Relaxed point defects in Sr3Zn4As2O4 (I4/mmm)

Each is one defect in a periodic cell, named by the atoms that it adds and removes. Nearby atoms may have rearranged, and its site needn't be the most stable one. Unless it was free, the lattice is the bulk crystal's, which may come from another functional.

O in place of one Sr atom (As18O37Sr26Zn36, charge -2), loosely relaxed in r2SCAN:
117
Lattice="12.2221 0 0 0 12.2221 0 6.111 6.111 12.8164" pbc="T T T"
Sr 6.114 2.039 0.019
Sr 2.057 2.058 0.01
Sr 2.042 6.114 0.016
Sr 10.184 6.123 0.018
Sr 6.124 10.184 0.021
Sr 10.172 10.171 0.003
O 8.162 2.037 1.731
O 4.104 2.064 1.73
O 12.244 2.086 1.7
O 2.066 4.105 1.73
O 6.135 4.078 1.743
O 10.186 4.09 1.724
O 4.077 6.138 1.742
O 2.036 8.165 1.729
O 10.205 8.174 1.735
O 4.087 10.188 1.724
O 8.175 10.208 1.735
O 12.245 10.211 1.739
O 2.082 12.246 1.701
O 10.212 12.248 1.74
Zn 4.11 4.111 1.835
Zn 8.148 4.104 1.838
O 8.183 6.135 1.76
O 12.227 6.127 1.785
Zn 4.104 8.15 1.837
O 6.134 8.188 1.762
O 6.127 12.228 1.788
Zn 12.24 4.103 1.85
Zn 8.154 8.156 1.857
Zn 12.231 8.174 1.854
Zn 4.101 12.24 1.851
Zn 8.174 12.232 1.853
Zn 12.259 12.261 1.885
Sr 6.13 6.131 3.211
Sr 6.138 2.05 3.3
Sr 2.091 2.091 3.27
Sr 10.207 2.076 3.258
Sr 2.051 6.139 3.297
Sr 10.19 6.13 3.301
Sr 2.075 10.208 3.258
Sr 6.131 10.191 3.303
Sr 10.216 10.215 3.294
As 12.36 12.363 4.745
As 4.094 4.097 4.876
As 8.162 4.068 4.875
As 12.233 4.121 4.916
As 8.149 8.147 4.895
As 4.068 8.167 4.878
As 4.121 12.236 4.917
As 12.188 8.215 4.967
As 8.214 12.181 4.973
Zn 12.502 10.328 6.222
Zn 10.324 12.502 6.222
Zn 6.127 4.075 6.395
Zn 14.293 4.072 6.439
Zn 4.078 6.129 6.395
Zn 8.158 6.1 6.399
Zn 6.1 8.156 6.4
Zn 4.076 14.296 6.437
Zn 10.181 4.057 6.46
Zn 12.214 6.128 6.465
Zn 10.169 8.112 6.489
Zn 14.286 8.173 6.472
Zn 4.059 10.183 6.462
Zn 8.125 10.153 6.499
Zn 6.127 12.209 6.467
Zn 14.301 12.272 6.469
Zn 8.178 14.285 6.473
Zn 12.275 14.303 6.47
O 11.133 11.136 7.349
As 6.106 6.102 7.926
As 10.17 6.067 7.965
As 14.267 6.112 7.952
As 6.068 10.169 7.965
As 14.276 10.21 7.97
As 6.113 14.265 7.952
As 10.216 14.276 7.973
As 14.265 14.26 7.974
As 10.003 9.982 8.121
Sr 8.096 8.098 9.611
Sr 12.217 8.138 9.587
Sr 16.288 8.155 9.557
Sr 8.144 12.212 9.583
Sr 16.274 12.22 9.585
Sr 8.158 16.286 9.557
Sr 12.221 16.275 9.585
Sr 16.278 16.277 9.564
Zn 10.239 10.234 10.85
Zn 14.166 10.254 10.897
Zn 10.256 14.164 10.897
Zn 14.175 14.173 10.903
Zn 6.09 6.086 11.022
Zn 10.181 6.1 11.004
Zn 14.263 6.107 10.986
Zn 6.1 10.182 11.002
Zn 6.11 14.26 10.981
O 8.105 6.086 11.122
O 12.251 6.115 11.147
O 16.287 6.095 11.132
O 6.09 8.104 11.123
O 10.146 8.09 11.124
O 14.291 8.163 11.074
O 8.088 10.147 11.121
O 16.331 10.176 11.095
O 6.116 12.254 11.144
O 8.171 14.286 11.073
O 16.282 14.269 11.085
O 6.099 16.278 11.132
O 10.179 16.33 11.095
O 14.27 16.287 11.086
O 12.198 10.049 11.227
O 10.054 12.193 11.225
O 14.366 12.202 11.241
O 12.205 14.366 11.241
Sr 12.206 12.204 12.543
Sr 16.291 8.173 12.803
Sr 8.173 16.289 12.803

O in place of one Sr atom (As18O37Sr26Zn36, charge -4), relaxed in r2SCAN:
117
Lattice="12.2221 0 0 0 12.2221 0 6.111 6.111 12.8164" pbc="T T T"
O 4.032 2.013 1.668
O 8.137 2.022 1.696
O 12.215 2.017 1.671
O 2.009 4.036 1.67
O 6.07 4.002 1.736
O 10.189 4.035 1.686
O 4.003 6.07 1.736
O 12.231 6.082 1.738
O 2.024 8.138 1.699
O 4.03 10.193 1.684
O 12.229 10.18 1.683
O 2.01 12.217 1.673
O 6.077 12.238 1.74
O 10.185 12.231 1.688
Zn 12.189 12.189 1.712
Zn 4.066 4.067 1.755
Zn 12.193 4.069 1.752
Zn 8.094 8.096 1.807
Zn 4.066 12.196 1.752
Zn 8.121 4.043 1.857
O 8.144 6.003 1.852
Zn 4.043 8.122 1.857
O 10.259 8.13 1.875
Zn 12.226 8.134 1.876
O 6.002 8.15 1.854
O 8.129 10.266 1.87
Zn 8.132 12.229 1.875
Sr 2.008 2.01 3.222
Sr 10.202 2.015 3.233
Sr 6.068 6.068 3.176
Sr 2.013 10.204 3.233
Sr 10.187 10.189 3.242
Sr 6.062 2.015 3.265
Sr 2.015 6.064 3.261
Sr 10.192 6.072 3.26
Sr 6.072 10.197 3.256
As 8.136 4.043 4.835
As 4.04 8.14 4.833
As 8.128 8.132 4.81
As 4.047 4.05 4.857
As 12.214 4.03 4.888
As 12.214 8.161 4.873
As 4.027 12.215 4.888
As 8.156 12.217 4.872
As 12.206 12.211 4.896
Zn 4.045 6.111 6.348
Zn 8.131 6.106 6.327
Zn 6.103 8.13 6.328
Zn 6.105 4.042 6.352
Zn 10.158 4.024 6.393
Zn 14.25 4.027 6.429
Zn 12.217 6.105 6.363
Zn 10.149 8.155 6.379
Zn 14.243 8.159 6.394
Zn 4.025 10.159 6.394
Zn 8.155 10.153 6.379
Zn 6.099 12.216 6.366
Zn 8.16 14.245 6.394
Zn 4.029 14.251 6.428
Zn 12.204 10.194 6.456
Zn 10.19 12.202 6.455
Zn 14.205 12.209 6.483
Zn 12.21 14.208 6.483
As 6.097 6.095 7.862
As 10.163 6.104 7.873
As 14.243 6.114 7.889
As 6.103 10.161 7.873
As 10.171 10.167 7.941
As 14.239 10.16 7.938
As 6.116 14.242 7.891
As 10.163 14.237 7.938
As 14.237 14.235 7.967
Sr 8.118 8.12 9.53
Sr 16.321 8.142 9.517
Sr 12.174 8.153 9.541
Sr 8.151 12.172 9.539
Sr 16.299 12.174 9.517
Sr 8.146 16.319 9.519
Sr 12.17 16.296 9.513
Sr 16.292 16.294 9.491
Zn 14.148 10.193 10.785
Zn 10.195 14.143 10.786
Zn 14.157 14.157 10.827
O 16.38 14.249 10.846
O 14.243 16.378 10.845
Zn 14.244 6.125 10.877
Zn 10.249 10.245 10.91
Zn 6.127 14.245 10.875
Zn 10.182 6.101 11.012
O 10.13 8.113 11.044
O 14.277 8.161 10.997
O 8.101 10.128 11.047
O 16.366 10.133 11.044
Zn 6.1 10.182 11.012
O 14.357 12.088 10.99
O 8.163 14.274 11
O 12.089 14.352 10.991
O 10.139 16.361 11.043
Zn 6.071 6.068 11.051
O 8.103 6.104 11.099
O 12.221 6.144 11.104
O 16.282 6.107 11.085
O 6.103 8.09 11.097
O 6.144 12.225 11.102
O 6.113 16.286 11.078
O 12.182 10.036 11.226
O 10.034 12.174 11.225
Sr 12.32 12.318 12.459
O 14.298 14.297 12.737
Sr 16.076 16.078 12.748
Sr 8.137 8.14 12.766
Sr 12.216 8.123 12.805
Sr 16.258 8.16 12.761
Sr 8.121 12.216 12.807
Sr 16.095 12.391 12.776
Sr 12.387 16.094 12.774
Sr 8.163 16.257 12.76

O in place of one Zn atom (As18O37Sr27Zn35, charge +2), relaxed in r2SCAN:
117
Lattice="12.2221 0 0 0 12.2221 0 6.111 6.111 12.8164" pbc="T T T"
Sr 10.167 2.036 -0.001
Sr 2.042 6.107 -0.001
O 4.072 2.035 1.714
O 8.145 2.036 1.714
O 12.22 2.036 1.71
O 2.025 4.079 1.738
O 6.108 4.082 1.714
O 10.193 4.079 1.736
O 4.063 6.12 1.7
O 8.157 6.12 1.699
O 2.015 8.147 1.691
O 6.111 8.15 1.701
O 10.204 8.148 1.693
O 4.063 10.179 1.7
O 8.158 10.179 1.698
O 2.024 12.218 1.737
O 6.109 12.215 1.715
O 10.194 12.219 1.739
Zn 4.075 4.075 1.849
Zn 8.141 4.076 1.849
Zn 12.22 4.061 1.773
O 12.221 6.085 1.802
Zn 4.076 8.15 1.805
Zn 8.146 8.151 1.805
O 12.219 10.21 1.8
Zn 4.076 12.22 1.843
Zn 8.141 12.22 1.847
Zn 12.219 12.234 1.771
Zn 12.219 8.146 1.869
Sr 2.045 2.036 3.257
Sr 6.109 2.036 3.257
Sr 10.175 2.038 3.255
Sr 2.056 6.117 3.266
Sr 6.11 6.126 3.261
Sr 10.164 6.117 3.265
Sr 2.054 10.177 3.262
Sr 6.11 10.169 3.26
Sr 10.165 10.178 3.265
As 4.094 4.099 4.842
As 8.121 4.103 4.839
As 4.096 12.19 4.841
As 8.12 12.19 4.84
As 4.067 8.149 4.87
As 8.146 8.153 4.872
As 12.22 8.156 4.933
As 12.223 3.85 5.138
As 12.221 12.464 5.157
Zn 4.07 14.253 6.275
Zn 8.164 14.257 6.268
Zn 6.106 4.095 6.382
Zn 10.082 4.177 6.4
Zn 14.362 4.172 6.405
Zn 4.103 6.137 6.405
Zn 8.124 6.139 6.4
Zn 14.284 8.147 6.428
Zn 6.103 8.15 6.399
Zn 10.159 8.153 6.427
Zn 4.098 10.16 6.405
Zn 8.124 10.159 6.405
Zn 10.082 12.119 6.409
Zn 14.363 12.119 6.416
Zn 6.107 12.188 6.387
O 12.225 14.263 6.409
Zn 12.23 6.099 6.541
Zn 12.231 10.194 6.547
As 10.432 14.262 7.661
As 14.046 14.262 7.68
As 6.117 6.108 7.933
As 6.114 10.181 7.938
As 6.12 14.254 7.879
As 10.157 6.136 7.968
As 14.295 6.132 7.972
As 10.158 10.16 7.975
As 14.296 10.158 7.979
Sr 8.143 12.201 9.549
Sr 16.308 12.204 9.549
Sr 8.146 16.319 9.55
Sr 16.307 16.316 9.546
Sr 8.134 8.146 9.552
Sr 12.225 8.148 9.558
Sr 16.317 8.146 9.551
Sr 12.225 12.215 9.558
Sr 12.223 16.307 9.558
Zn 6.117 14.26 10.941
Zn 6.113 6.11 11.01
Zn 10.187 6.116 10.97
Zn 14.266 6.115 10.963
Zn 6.113 10.18 11.009
Zn 10.189 10.18 10.966
Zn 14.267 10.181 10.964
O 8.178 14.258 11.01
Zn 10.201 14.26 11.045
Zn 14.25 14.261 11.037
O 16.276 14.259 11.013
O 8.144 6.1 11.113
O 12.226 6.111 11.099
O 16.307 6.099 11.114
O 6.113 8.145 11.112
O 10.181 8.147 11.099
O 14.271 8.147 11.098
O 8.144 10.193 11.114
O 12.227 10.184 11.099
O 16.308 10.194 11.114
O 6.114 12.241 11.12
O 10.185 12.232 11.075
O 14.268 12.233 11.076
O 12.224 14.259 11.103
O 6.114 16.276 11.121
O 10.184 16.287 11.078
O 14.267 16.287 11.074
Sr 8.166 8.146 12.815
Sr 12.224 8.149 12.814
Sr 12.224 12.204 12.815
Sr 16.294 12.218 12.815
Sr 8.151 16.299 12.815
Sr 12.224 16.315 12.815
Sr 16.294 16.299 12.814

O in place of one Zn atom (As18O37Sr27Zn35, charge -2), loosely relaxed in r2SCAN:
117
Lattice="12.2221 0 0 0 12.2221 0 6.111 6.111 12.8164" pbc="T T T"
Sr 2.03 2.056 0.007
Sr 10.21 2.089 0.001
Sr 2.032 10.204 0.034
Sr 6.14 10.196 0.014
Sr 10.197 10.173 0.001
O 12.241 6.161 1.635
O 4.078 2.036 1.712
O 12.236 2.048 1.696
O 8.171 2.053 1.705
O 2.062 4.096 1.673
O 6.106 4.074 1.682
O 10.204 4.094 1.704
O 4.103 6.126 1.696
O 8.139 6.111 1.691
O 2.088 8.171 1.702
O 6.125 8.172 1.706
O 10.16 8.157 1.711
O 8.153 10.218 1.747
O 12.228 10.155 1.693
O 2.039 12.222 1.722
O 10.204 12.228 1.711
O 6.136 12.25 1.728
Zn 4.085 4.086 1.817
Zn 4.098 8.174 1.844
Zn 12.242 8.155 1.825
O 4.103 10.221 1.758
Zn 8.174 12.246 1.834
Zn 8.153 4.087 1.876
Zn 12.244 4.101 1.917
Zn 8.147 8.156 1.877
Zn 4.083 12.239 1.857
Zn 12.232 12.221 1.917
Sr 2.069 6.138 3.243
Sr 10.206 6.129 3.246
Sr 2.047 2.04 3.285
Sr 10.221 2.042 3.292
Sr 6.116 2.055 3.278
Sr 6.107 6.115 3.257
Sr 2.049 10.187 3.298
Sr 6.129 10.226 3.298
Sr 10.204 10.181 3.275
As 12.302 4.094 4.72
As 8.149 4.122 4.804
As 12.237 8.119 4.829
As 12.253 12.215 4.804
As 4.063 4.06 4.896
As 4.082 8.162 4.883
As 8.146 8.16 4.86
As 4.075 12.258 4.914
As 8.179 12.324 4.984
Zn 10.386 3.935 6.17
Zn 10.309 12.032 6.231
Zn 12.249 6.052 6.295
Zn 12.24 10.164 6.3
Zn 14.125 3.925 6.384
Zn 6.102 4.078 6.377
Zn 4.037 6.086 6.389
Zn 8.16 6.08 6.378
Zn 10.214 7.975 6.385
Zn 14.242 8.145 6.398
Zn 6.113 8.153 6.387
Zn 4.048 10.227 6.406
Zn 8.186 10.18 6.425
Zn 6.111 12.254 6.436
Zn 14.104 12.366 6.422
Zn 4.019 14.273 6.5
Zn 8.145 14.433 6.468
As 10.193 5.924 7.855
As 6.105 6.122 7.906
As 14.247 6.086 7.894
As 10.227 9.94 7.867
As 6.129 10.185 7.928
As 14.242 10.201 7.902
As 6.092 14.286 7.945
O 10.326 12.844 7.981
As 14.218 14.274 7.98
As 10.097 14.653 8.041
Sr 8.266 12.259 9.449
Sr 8.182 8.117 9.527
Sr 12.234 8.106 9.522
Sr 16.287 8.176 9.523
Sr 12.189 12.239 9.479
Sr 16.306 12.237 9.506
Sr 12.26 16.325 9.543
Sr 16.304 16.287 9.534
Sr 8.071 16.356 9.604
Zn 6.15 10.206 10.885
Zn 10.207 10.191 10.941
Zn 14.255 10.206 10.924
Zn 10.18 14.335 10.947
Zn 14.27 14.252 10.892
Zn 6.094 6.145 10.994
Zn 10.197 6.11 11.044
Zn 14.29 6.127 10.987
O 8.227 10.174 11.048
O 6.151 12.195 11.049
Zn 6.126 14.245 10.95
O 8.11 6.144 11.122
O 12.29 6.11 11.113
O 16.293 6.152 11.095
O 10.212 8.086 11.109
O 6.118 8.194 11.08
O 14.264 8.187 11.093
O 12.191 10.185 11.074
O 16.296 10.207 11.063
O 14.262 12.228 11.095
O 10.192 12.283 11.09
O 16.34 14.236 11.113
O 8.131 14.3 11.126
O 12.214 14.3 11.088
O 6.078 16.328 11.124
O 14.305 16.285 11.12
O 10.183 16.369 11.22
Sr 12.245 8.164 12.812
Sr 8.166 12.237 12.762
Sr 12.228 12.25 12.772
Sr 16.306 12.217 12.793

O in place of one Zn atom (As18O37Sr27Zn35, charge -4), loosely relaxed in r2SCAN:
117
Lattice="12.2221 0 0 0 12.2221 0 6.111 6.111 12.8164" pbc="T T T"
Sr 1.752 1.752 0.034
Sr 10.468 1.754 0.031
Sr 6.108 2.058 0.035
Sr 2.054 6.111 0.035
Sr 6.111 6.112 0.049
Sr 10.167 6.11 0.036
Sr 6.111 10.167 0.036
Sr 1.748 10.469 0.034
Sr 10.467 10.471 0.034
O 6.105 4.116 1.73
O 4.111 6.114 1.73
O 8.105 6.107 1.734
O 12.219 6.109 1.724
O 6.113 8.104 1.735
O 6.108 12.222 1.724
O 4.144 2.093 1.773
O 8.067 2.098 1.777
O 12.221 2.282 1.78
O 2.091 4.148 1.773
Zn 4.065 4.069 1.796
Zn 8.154 4.069 1.799
O 10.128 4.147 1.77
O 2.09 8.074 1.777
O 10.123 8.069 1.778
Zn 4.067 8.154 1.8
Zn 8.153 8.154 1.803
O 12.218 9.934 1.776
O 4.148 10.124 1.775
O 8.068 10.127 1.779
O 2.284 12.218 1.779
O 9.932 12.223 1.774
Zn 12.218 4.158 1.86
Zn 12.217 8.059 1.861
Zn 4.158 12.218 1.862
Zn 8.057 12.222 1.858
Sr 1.988 1.988 3.189
Sr 10.228 1.987 3.186
Sr 1.987 10.227 3.188
Sr 10.228 10.232 3.182
Sr 6.107 2.093 3.307
Sr 2.09 6.109 3.305
Sr 6.108 6.108 3.286
Sr 10.127 6.105 3.309
Sr 6.108 10.127 3.31
As 4.075 4.076 4.94
As 8.144 4.075 4.942
As 12.223 4.074 4.903
As 4.075 8.148 4.94
As 8.147 8.149 4.941
As 12.217 8.144 4.906
As 4.074 12.223 4.902
As 8.141 12.221 4.905
As 12.214 12.219 4.899
Zn 10.201 4.07 6.433
Zn 14.245 4.077 6.43
Zn 12.228 6.105 6.424
Zn 10.199 8.148 6.434
Zn 14.242 8.156 6.431
Zn 4.071 10.202 6.432
Zn 8.15 10.201 6.432
Zn 12.22 10.2 6.416
Zn 6.105 12.227 6.425
Zn 10.195 12.222 6.418
Zn 14.241 12.229 6.41
Zn 4.078 14.246 6.43
Zn 8.157 14.244 6.431
Zn 12.23 14.243 6.409
Zn 6.113 4.068 6.474
Zn 4.069 6.116 6.475
Zn 8.14 6.114 6.477
Zn 6.113 8.138 6.478
As 6.107 6.104 8.004
As 10.213 6.111 7.961
As 14.23 6.113 7.965
As 6.111 10.212 7.961
As 10.193 10.193 7.962
As 14.253 10.199 7.961
As 6.114 14.23 7.963
As 10.201 14.253 7.962
As 14.256 14.256 7.957
Sr 16.254 8.194 9.549
Sr 16.252 16.253 9.548
Sr 8.192 8.192 9.55
Sr 12.222 8.188 9.573
Sr 8.187 12.225 9.573
Sr 12.224 12.226 9.609
Sr 16.263 12.224 9.574
Sr 8.193 16.255 9.552
Sr 12.223 16.263 9.575
Zn 6.109 6.111 10.87
O 8.261 6.112 10.872
Zn 10.214 6.115 10.941
Zn 14.23 6.117 10.939
O 16.183 6.113 10.867
O 6.113 8.261 10.871
Zn 6.116 10.214 10.939
Zn 6.116 14.23 10.939
O 6.111 16.185 10.869
O 12.222 6.113 11.105
O 10.223 8.169 11.111
O 14.222 8.171 11.112
O 8.17 10.224 11.112
Zn 10.169 10.17 11.088
Zn 14.278 10.17 11.088
O 16.279 10.222 11.112
O 6.113 12.221 11.104
O 8.167 14.222 11.113
O 16.28 14.223 11.113
Zn 10.168 14.279 11.091
Zn 14.279 14.279 11.092
O 10.224 16.278 11.112
O 14.224 16.28 11.114
O 12.221 10.205 11.15
O 10.204 12.225 11.15
O 14.244 12.223 11.152
O 12.225 14.243 11.154
O 6.108 6.11 12.776

O in place of one Zn atom (As18O37Sr27Zn35, charge +1, atomic moments summing to 0.6 μB), loosely relaxed in r2SCAN:
117
Lattice="12.2221 0 0 0 12.2221 0 6.111 6.111 12.8164" pbc="T T T"
Sr 2.062 2.017 0.017
Sr 10.159 2.019 -0.001
Sr 2.04 10.197 0.011
O 4.059 2.023 1.703
O 8.145 2.033 1.699
O 6.096 4.071 1.677
Zn 12.217 4.057 1.734
O 4.06 6.102 1.675
O 8.141 6.118 1.664
O 2.032 8.128 1.711
O 10.197 8.127 1.704
O 6.096 8.151 1.654
O 4.051 10.184 1.699
O 8.158 10.167 1.687
O 12.224 10.154 1.725
O 2.012 12.217 1.741
O 6.107 12.213 1.676
O 10.195 12.213 1.716
O 12.216 2.058 1.759
O 2.018 4.064 1.8
Zn 4.07 4.057 1.838
Zn 8.129 4.07 1.849
O 10.193 4.074 1.779
O 12.227 6.064 1.762
Zn 12.226 8.123 1.833
Zn 4.07 8.154 1.79
Zn 8.14 8.151 1.789
Zn 4.064 12.208 1.848
Zn 8.144 12.205 1.856
Zn 12.215 12.204 1.882
Sr 6.086 2.02 3.224
Sr 6.078 6.133 3.21
Sr 10.148 6.13 3.231
Sr 6.094 10.176 3.226
Sr 2.026 2.006 3.303
Sr 10.175 2.013 3.266
Sr 2.071 6.12 3.26
Sr 2.02 10.164 3.28
Sr 10.199 10.158 3.257
As 8.036 4.143 4.754
As 8.13 8.174 4.846
As 8.134 12.201 4.791
As 4.057 4.079 4.864
As 12.214 7.993 4.91
As 4.066 8.153 4.857
As 4.074 12.22 4.853
As 12.208 12.199 4.923
As 12.122 3.463 5.612
Zn 8.125 14.283 6.159
Zn 9.886 4.24 6.341
Zn 6.125 12.201 6.347
Zn 10.193 12.234 6.322
Zn 6.085 4.091 6.393
Zn 4.078 6.133 6.379
Zn 8.074 6.198 6.376
Zn 14.272 8.139 6.408
Zn 6.085 8.167 6.391
Zn 10.16 8.151 6.385
Zn 12.246 10.149 6.419
Zn 4.071 10.212 6.382
Zn 8.152 10.208 6.38
Zn 14.21 12.314 6.391
Zn 4.198 14.227 6.392
Zn 14.385 4.011 6.516
Zn 12.229 6.014 6.526
O 11.847 14.895 7.32
As 10.087 14.305 7.779
As 6.105 6.116 7.922
As 10.139 6.131 7.942
As 6.127 10.192 7.908
As 10.186 10.186 7.899
As 14.28 10.189 7.908
As 6.298 14.248 7.874
As 14.296 6.119 7.953
As 14.496 14.23 7.961
Sr 12.243 8.159 9.522
Sr 16.316 8.164 9.549
Sr 16.363 12.213 9.538
Sr 12.25 12.251 9.47
Sr 12.26 16.286 9.507
Sr 8.15 8.16 9.564
Sr 8.159 12.184 9.568
Sr 8.151 16.334 9.576
Sr 16.358 16.294 9.556
Zn 14.276 6.107 10.929
Zn 14.272 10.197 10.94
Zn 14.305 14.259 10.884
Zn 6.121 6.124 11.014
Zn 10.21 6.114 10.964
Zn 6.125 10.178 11.033
Zn 10.214 10.19 10.955
O 12.238 10.206 11.047
Zn 6.151 14.256 11.016
Zn 10.201 14.273 10.96
O 12.229 14.26 11.007
O 8.161 6.132 11.129
O 12.246 6.112 11.063
O 16.311 6.119 11.106
O 10.21 8.147 11.075
O 6.121 8.16 11.122
O 14.27 8.156 11.08
O 8.179 10.175 11.137
O 16.305 10.189 11.121
O 6.147 12.198 11.115
O 10.199 12.235 11.052
O 14.284 12.24 11.058
O 16.372 14.249 11.111
O 8.163 14.256 11.106
O 6.138 16.313 11.11
O 10.197 16.303 11.083
O 14.294 16.278 11.08
Sr 12.238 8.14 12.786
Sr 8.178 12.221 12.808
Sr 12.235 12.222 12.755
Sr 16.281 12.229 12.791
Sr 12.24 16.304 12.773
Sr 16.304 16.294 12.809

O in place of one Zn atom (As18O37Sr27Zn35, charge -1, atomic moments summing to 0.6 μB), loosely relaxed in r2SCAN:
117
Lattice="12.2221 0 0 0 12.2221 0 6.111 6.111 12.8164" pbc="T T T"
Sr 2.029 2.052 0.012
Sr 10.207 2.085 0.004
Sr 2.03 10.207 0.044
Sr 6.143 10.198 0.015
Sr 10.198 10.176 0
O 12.238 6.151 1.647
O 4.077 2.036 1.713
O 12.235 2.047 1.707
O 8.166 2.055 1.708
O 2.058 4.09 1.691
O 6.103 4.076 1.68
O 10.201 4.094 1.706
O 4.095 6.127 1.696
O 8.141 6.117 1.684
O 2.078 8.169 1.702
O 6.12 8.175 1.695
O 10.167 8.158 1.704
O 8.154 10.215 1.742
O 12.227 10.16 1.7
O 2.037 12.224 1.729
O 6.136 12.247 1.721
O 10.201 12.227 1.715
Zn 4.083 4.086 1.818
Zn 4.092 8.173 1.831
Zn 12.241 8.154 1.825
O 4.099 10.219 1.753
Zn 4.083 12.238 1.847
Zn 8.171 12.244 1.83
Zn 8.151 4.093 1.862
Zn 12.238 4.095 1.906
Zn 8.147 8.16 1.857
Zn 12.23 12.22 1.91
Sr 2.063 6.133 3.241
Sr 6.102 6.127 3.245
Sr 10.202 6.133 3.236
Sr 2.045 2.039 3.289
Sr 10.211 2.039 3.281
Sr 6.112 2.052 3.266
Sr 2.048 10.186 3.296
Sr 6.127 10.222 3.291
Sr 10.201 10.177 3.271
As 8.11 4.143 4.782
As 12.287 4.085 4.76
As 12.244 8.11 4.836
As 12.26 12.198 4.825
As 4.057 4.068 4.892
As 4.076 8.162 4.879
As 8.138 8.168 4.852
As 4.076 12.25 4.91
As 8.177 12.31 4.97
Zn 10.296 4.016 6.129
Zn 10.303 12.014 6.233
Zn 12.256 6.061 6.326
Zn 10.205 8 6.349
Zn 12.26 10.146 6.323
Zn 14.14 3.938 6.396
Zn 6.088 4.09 6.386
Zn 4.042 6.092 6.395
Zn 8.151 6.106 6.374
Zn 14.255 8.14 6.406
Zn 6.103 8.157 6.392
Zn 4.059 10.221 6.406
Zn 8.183 10.175 6.429
Zn 6.113 12.248 6.435
Zn 14.134 12.336 6.421
Zn 4.044 14.264 6.449
Zn 8.141 14.425 6.363
As 10.195 5.935 7.853
As 6.113 6.121 7.913
As 14.256 6.086 7.904
As 10.231 9.94 7.87
As 6.133 10.19 7.933
As 14.253 10.197 7.906
As 6.143 14.294 7.936
O 10.327 12.886 7.973
As 14.257 14.268 7.964
As 10.047 14.662 8.01
Sr 8.176 8.12 9.538
Sr 12.241 8.11 9.528
Sr 16.291 8.175 9.528
Sr 8.253 12.228 9.475
Sr 12.195 12.222 9.487
Sr 16.314 12.231 9.516
Sr 16.307 16.297 9.544
Sr 12.263 16.332 9.56
Sr 8.087 16.369 9.622
Zn 6.143 10.202 10.91
Zn 14.26 10.206 10.932
Zn 14.274 14.253 10.898
Zn 6.094 6.148 11.002
Zn 14.293 6.126 10.99
Zn 10.209 10.178 10.959
Zn 6.133 14.246 10.961
Zn 10.183 14.317 11
O 8.11 6.143 11.13
Zn 10.201 6.111 11.057
O 12.29 6.109 11.11
O 16.298 6.147 11.1
O 10.213 8.084 11.11
O 6.116 8.193 11.088
O 14.268 8.185 11.099
O 8.224 10.171 11.059
O 12.196 10.182 11.074
O 16.298 10.208 11.071
O 6.16 12.199 11.053
O 14.259 12.231 11.089
O 10.192 12.269 11.095
O 16.344 14.238 11.101
O 8.147 14.293 11.113
O 12.209 14.293 11.065
O 6.09 16.322 11.122
O 14.302 16.281 11.121
O 10.185 16.365 11.214
Sr 12.248 8.164 12.811
Sr 8.164 12.229 12.779
Sr 12.231 12.243 12.778
Sr 16.305 12.221 12.79
